Relaxed structures from a DFT study of these cases:
- the reaction In(Me2amd)* + H(Me2amd)(g) → In(Me2amd)2* + H* (on O) (Me2amd = N,N'-dimethylacetamidinate) at a top In atom (originally bonded to 5 O) on bare bixbyite In2O3(111)
- a top In atom (originally bonded to 5 O) carrying 1 Me2amd (the surface has 1 H on its O atoms; Me2amd = N,N'-dimethylacetamidinate) on bare bixbyite In2O3(111)
- a top In atom (originally bonded to 5 O) carrying 2 Me2amd (the surface has 2 H on its O atoms; Me2amd = N,N'-dimethylacetamidinate) on bare bixbyite In2O3(111)

They can include metastable forms and reference structures, such as a clean host or a free molecule. Learned potentials proposed many of the starting structures, and made any amorphous part.

A slab (C8H20In48N4O72), relaxed in r2SCAN+rVV10 with the first 40 atoms held:
152
Lattice="14.3236 0 0 -7.1618 12.4046 0 0 0 27.5" pbc="T T F"
O -0.072 6.263 6
O 1.769 9.211 6
O -1.705 9.331 6
O 3.417 6.011 6.369
O -3.668 6.436 6.37
O 0.243 12.359 6.369
O 10.505 0.03 6.508
O 8.788 2.981 6.468
O 1.933 3.287 6.508
O 5.347 3.3 6.468
O 7.343 6.12 6.468
O 9.039 9.083 6.508
In -0.003 8.268 6.784
In 6.966 1.944 6.857
In 9.152 5.06 6.857
In 5.36 5.396 6.857
In -1.804 5.543 6.966
In 3.259 8.071 6.965
In -1.463 11.191 6.966
In 10.611 2.016 7.104
In 3.6 2.203 7.105
In 1.517 5.307 7.093
In 7.267 8.181 7.105
In -3.327 8.433 7.094
In 1.802 11.065 7.093
In 0.326 2.225 7.333
In -5.4 11.005 7.333
In 5.066 11.575 7.333
O 1.904 0.682 7.372
O 12.775 1.308 7.37
O 6.798 10.41 7.373
O 5.116 0.781 7.595
O 11.085 4.04 7.595
O 5.277 7.579 7.595
O -0.346 4.232 7.854
O 3.665 9.989 7.854
O -3.326 10.585 7.854
O 1.596 7.308 8.069
O -1.633 7.364 8.07
O 0.03 10.133 8.069
O 7.236 2.188 8.962
O 5.44 5.048 8.967
O 8.802 5.134 8.954
O 10.501 1.815 9.237
O 3.467 2.388 9.239
O 7.488 8.211 9.217
O 1.946 4.855 9.389
O -3.902 8.314 9.363
O 1.979 11.65 9.376
O 0.3 1.989 9.463
O -5.599 11.181 9.481
O 5.282 11.678 9.46
In 5.338 1.294 9.748
In 12.573 1.361 9.768
In 10.487 3.986 9.756
In 5.576 7.11 9.777
In 6.851 10.206 9.781
In 2.034 0.874 9.909
In 0.021 4.131 9.97
In 7.15 4.137 9.982
In 3.576 10.336 9.963
In -3.592 10.359 9.981
In 1.761 6.891 10.136
In -2.031 7.434 10.114
In 0.307 10.426 10.097
In 8.712 1.142 10.221
In 8.978 6.993 10.156
In 3.815 4.267 10.261
O -1.951 3.409 10.515
O -0.311 6.248 10.514
O 1.879 8.993 10.463
O -1.58 9.529 10.491
O 3.887 0.004 10.637
O 5.18 9.034 10.565
O 6.822 0.022 10.683
O 10.855 5.891 10.684
O 3.799 6.445 10.783
O 7.137 6.095 10.94
O 5.549 3.079 11.003
O 8.854 3.197 11.052
O 12.739 0.974 11.829
O 7.139 10.505 11.829
O 1.588 1.053 11.978
H 6.531 2.337 11.991
O 0.268 3.933 12.114
O -3.843 10.133 12.107
O 3.485 10.7 12.069
O 3.281 4.176 12.346
O 9.215 7.55 12.293
O 9.014 0.671 12.431
O 1.527 6.972 12.531
O -1.897 7.574 12.612
In 2.108 9.082 12.594
In -1.807 9.65 12.624
O 0.34 10.191 12.591
In -1.646 3.002 12.672
In -0.29 5.999 12.666
In 10.738 6.126 12.806
In 5.352 9.585 12.828
In -0.082 12.327 12.794
O 6.803 2.092 12.924
In -3.85 12.315 12.892
In 11.058 0.192 12.952
In 3.636 6.208 12.993
In 7.394 6.358 13.039
In 8.631 9.492 12.978
In 7.159 12.339 12.994
In 1.797 2.923 13.221
In 8.913 2.912 13.218
O 5.617 5.338 13.348
O -1.955 4.974 13.427
O 9.038 5.052 13.424
O 3.815 8.276 13.439
O 10.916 2.249 13.527
In 5.068 3.31 13.472
O -1.887 11.583 13.475
O 6.934 8.339 13.603
O 3.563 1.844 13.757
O -5.489 11.369 13.931
O 5.41 11.472 13.898
O -0.1 1.895 14.022
H -0.287 1.845 14.964
N 1.367 4.416 14.997
H -0.697 4.036 15.094
N 3.35 5.63 15.121
N 8.245 2.866 15.337
H 5.008 6.883 15.304
N 5.881 2.858 15.529
H 10.207 3.575 15.49
C 2.334 5.032 15.707
C 0.148 4.149 15.768
H 3.834 2.867 15.932
C 4.373 6.275 15.944
C 7.106 2.714 16.025
C 9.463 3.095 16.125
C 4.761 2.598 16.431
H 0.213 3.252 16.403
H -0.107 4.986 16.424
H 5.019 5.543 16.441
H 9.919 2.167 16.492
H 4.664 1.536 16.685
H 3.938 6.937 16.698
H 9.285 3.756 16.976
C 2.262 5.044 17.22
H 4.83 3.169 17.363
C 7.223 2.349 17.496
H 1.702 4.196 17.604
H 3.26 5.023 17.648
H 1.776 5.957 17.576
H 8.203 1.955 17.738
H 6.479 1.6 17.758
H 7.039 3.22 18.132

A slab (C8H20In48N4O72), relaxed in r2SCAN+rVV10 with the first 40 atoms held:
152
Lattice="14.3236 0 0 -7.1618 12.4046 0 0 0 27.5" pbc="T T F"
O -0.072 6.263 6
O 1.769 9.211 6
O -1.705 9.331 6
O 3.417 6.011 6.369
O -3.668 6.436 6.37
O 0.243 12.359 6.369
O 10.505 0.03 6.508
O 8.788 2.981 6.468
O 1.933 3.287 6.508
O 5.347 3.3 6.468
O 7.343 6.12 6.468
O 9.039 9.083 6.508
In -0.003 8.268 6.784
In 6.966 1.944 6.857
In 9.152 5.06 6.857
In 5.36 5.396 6.857
In -1.804 5.543 6.966
In 3.259 8.071 6.965
In -1.463 11.191 6.966
In 10.611 2.016 7.104
In 3.6 2.203 7.105
In 1.517 5.307 7.093
In 7.267 8.181 7.105
In -3.327 8.433 7.094
In 1.802 11.065 7.093
In 0.326 2.225 7.333
In -5.4 11.005 7.333
In 5.066 11.575 7.333
O 1.904 0.682 7.372
O 12.775 1.308 7.37
O 6.798 10.41 7.373
O 5.116 0.781 7.595
O 11.085 4.04 7.595
O 5.277 7.579 7.595
O -0.346 4.232 7.854
O 3.665 9.989 7.854
O -3.326 10.585 7.854
O 1.596 7.308 8.069
O -1.633 7.364 8.07
O 0.03 10.133 8.069
O 8.804 5.171 8.939
O 7.226 2.19 8.959
O 5.437 5.055 8.959
O 10.522 1.811 9.22
O 3.468 2.382 9.241
O 7.486 8.197 9.226
O 1.971 11.646 9.345
O 1.941 4.863 9.387
O -3.906 8.305 9.375
O 0.301 1.99 9.465
O -5.607 11.176 9.478
O 5.279 11.676 9.465
In 10.52 4.008 9.72
In 5.344 1.279 9.773
In 12.577 1.357 9.77
In 5.573 7.109 9.778
In 6.847 10.2 9.778
In 2.033 0.869 9.905
In 7.152 4.151 9.932
In 0.022 4.131 9.973
In -3.599 10.349 9.982
In 3.563 10.332 9.961
In 1.756 6.903 10.14
In -2.027 7.444 10.123
In 0.295 10.477 10.119
In 8.722 1.137 10.179
In 3.804 4.268 10.248
In 8.975 6.987 10.177
O -1.948 3.404 10.534
O -0.316 6.243 10.511
O 1.856 9.008 10.468
O -1.573 9.541 10.49
O 5.173 9.03 10.553
O -3.285 12.395 10.627
O 10.857 5.891 10.7
O 6.842 0.068 10.772
O 3.803 6.437 10.791
O 8.9 3.249 10.948
O 5.531 3.097 10.989
O 7.123 6.071 10.964
O 12.755 0.975 11.836
O 7.145 10.471 11.83
H 6.742 2.538 11.904
O 1.587 1.034 11.978
O 0.278 3.934 12.12
O -3.859 10.081 12.096
O 3.495 10.682 12.068
O 9.135 0.728 12.285
O 3.281 4.165 12.34
O 9.199 7.466 12.351
O 1.524 6.973 12.517
O -1.891 7.586 12.608
In 2.092 9.089 12.6
In -1.78 9.685 12.619
O 0.365 10.257 12.63
In -1.609 2.99 12.692
In -0.293 6.009 12.665
O 6.998 2.306 12.831
In 10.742 6.096 12.826
In 5.352 9.556 12.813
In 11.092 0.168 12.94
In -3.859 12.287 12.888
In 7.14 0.038 12.964
In 9.095 2.87 13.034
In 3.63 6.186 13.001
In 8.628 9.447 12.985
In 7.174 12.31 12.994
In 7.372 6.28 13.066
In 1.8 2.92 13.229
In 5.092 3.208 13.372
O -1.95 4.965 13.429
O 3.811 8.26 13.418
O -1.912 11.612 13.415
O 9.034 4.94 13.485
O 5.603 5.255 13.466
O 10.982 2.223 13.64
O 6.922 8.285 13.585
O 3.551 1.833 13.753
O -5.489 11.331 13.933
O 5.427 11.443 13.894
O -0.079 1.873 14.027
H 2.022 11.746 14.759
N 7.73 0.823 14.959
H -0.271 1.83 14.968
N 1.346 4.422 15.002
H -0.707 3.992 15.12
N 3.262 5.743 15.135
H 4.862 7.07 15.317
N 5.971 2.336 15.396
C 8.79 0.004 15.539
C 2.294 5.071 15.713
C 6.97 1.571 15.795
C 0.144 4.112 15.784
H 9.638 0.59 15.913
H 4.188 3.251 15.957
C 4.238 6.452 15.959
H 1.285 11.75 16.344
C 5.097 2.879 16.43
H 0.237 3.208 16.405
H -0.123 4.933 16.455
H 4.899 5.769 16.502
H 3.752 7.115 16.681
H 5.552 3.715 16.977
H 4.779 2.127 17.158
C 2.254 5.033 17.227
C 7.307 1.5 17.271
H 8.381 1.425 17.423
H 1.726 4.159 17.595
H 3.264 5.026 17.63
H 1.756 5.921 17.628
H 6.852 0.612 17.72
H 6.948 2.369 17.812

A slab (C8H20In48N4O72), relaxed in r2SCAN+rVV10 with the first 40 atoms held:
152
Lattice="14.3236 0 0 -7.1618 12.4046 0 0 0 27.5" pbc="T T F"
O -0.072 6.263 6
O 1.769 9.211 6
O -1.705 9.331 6
O 3.417 6.011 6.369
O -3.668 6.436 6.37
O 0.243 12.359 6.369
O 10.505 0.03 6.508
O 8.788 2.981 6.468
O 1.933 3.287 6.508
O 5.347 3.3 6.468
O 7.343 6.12 6.468
O 9.039 9.083 6.508
In -0.003 8.268 6.784
In 6.966 1.944 6.857
In 9.152 5.06 6.857
In 5.36 5.396 6.857
In -1.804 5.543 6.966
In 3.259 8.071 6.965
In -1.463 11.191 6.966
In 10.611 2.016 7.104
In 3.6 2.203 7.105
In 1.517 5.307 7.093
In 7.267 8.181 7.105
In -3.327 8.433 7.094
In 1.802 11.065 7.093
In 0.326 2.225 7.333
In -5.4 11.005 7.333
In 5.066 11.575 7.333
O 1.904 0.682 7.372
O 12.775 1.308 7.37
O 6.798 10.41 7.373
O 5.116 0.781 7.595
O 11.085 4.04 7.595
O 5.277 7.579 7.595
O -0.346 4.232 7.854
O 3.665 9.989 7.854
O -3.326 10.585 7.854
O 1.596 7.308 8.069
O -1.633 7.364 8.07
O 0.03 10.133 8.069
O 7.277 2.172 8.937
O 5.458 5.063 8.957
O 8.805 5.148 8.962
O 10.52 1.814 9.243
O 3.453 2.379 9.233
O 7.484 8.2 9.231
O 1.954 4.855 9.39
O -3.923 8.299 9.374
O 1.981 11.648 9.381
O 0.305 1.988 9.465
O -5.604 11.169 9.479
O 5.28 11.68 9.467
In 5.342 1.288 9.736
In 12.583 1.363 9.784
In 10.504 3.982 9.762
In 5.591 7.117 9.763
In 6.848 10.208 9.798
In 2.036 0.861 9.893
In 0.041 4.123 9.979
In 7.168 4.123 9.967
In -3.596 10.345 9.977
In 3.574 10.333 9.967
In 1.753 6.896 10.117
In -2.056 7.434 10.113
In 0.302 10.442 10.108
In 8.712 1.146 10.214
In 3.844 4.252 10.248
In 8.959 6.979 10.195
O -1.926 3.416 10.536
O -0.318 6.253 10.483
O 1.874 8.994 10.471
O -1.583 9.525 10.482
O 5.179 9.037 10.581
O -3.278 12.387 10.615
O 6.809 0.032 10.685
O 10.842 5.88 10.713
O 3.798 6.481 10.72
O 5.577 3.069 10.905
O 8.874 3.207 11.045
O 7.102 6.073 10.995
O 12.774 0.981 11.849
O 7.137 10.511 11.847
O 1.58 1.038 11.965
H 6.238 2.518 12.058
O -3.846 10.107 12.106
O 3.485 10.706 12.084
O 0.304 3.967 12.156
O 3.306 4.241 12.305
O 9.191 7.505 12.345
O 8.977 0.695 12.406
O 1.514 6.97 12.546
In -0.35 6.034 12.609
O -1.924 7.576 12.588
In 2.079 9.104 12.6
In -1.787 9.654 12.615
O 0.338 10.241 12.568
In -1.603 3.011 12.71
In 7.01 0.038 12.803
In 10.688 6.071 12.837
In 5.341 9.59 12.844
In 11.061 0.208 12.938
In 3.642 6.244 12.86
In -3.836 12.278 12.857
O 6.653 2.219 12.969
In 8.623 9.478 12.985
In 7.167 12.351 13.027
In 1.916 2.89 13.131
In 7.325 6.326 13.098
In 8.899 2.862 13.2
O -1.967 4.984 13.444
O 10.938 2.255 13.496
O 8.961 4.997 13.488
O 5.469 5.424 13.543
O 3.778 8.259 13.451
O -1.887 11.562 13.492
O 3.681 1.794 13.602
O 6.914 8.336 13.602
O -5.481 11.363 13.935
O 5.405 11.482 13.909
In 5.08 3.369 13.999
O -0.04 1.965 14.064
H 0.916 5.946 14.718
H -0.192 1.924 15.014
N 2.069 4.239 15.016
H 9.367 0.285 15.083
N 8.368 2.106 15.213
H -0.061 4.531 15.181
C 0.897 5.042 15.342
N 6.806 3.778 15.557
C 9.246 1.105 15.8
N 3.909 3.207 15.927
H 5.61 5.448 15.902
H 10.25 1.477 16.029
C 7.782 3.008 16.011
C 2.66 3.585 16.036
C 6.399 4.894 16.404
H 0.911 5.418 16.368
H 5.473 2.039 16.644
H 7.228 5.593 16.575
H 8.817 0.655 16.7
H 3.899 1.25 16.734
C 4.418 2.208 16.853
H 0.838 3.501 17.218
C 1.88 3.202 17.274
H 1.918 2.116 17.389
C 8.257 3.185 17.435
H 6.023 4.579 17.385
H 8.561 4.222 17.586
H 9.099 2.547 17.68
H 4.332 2.52 17.899
H 7.448 2.992 18.143
H 2.318 3.63 18.178
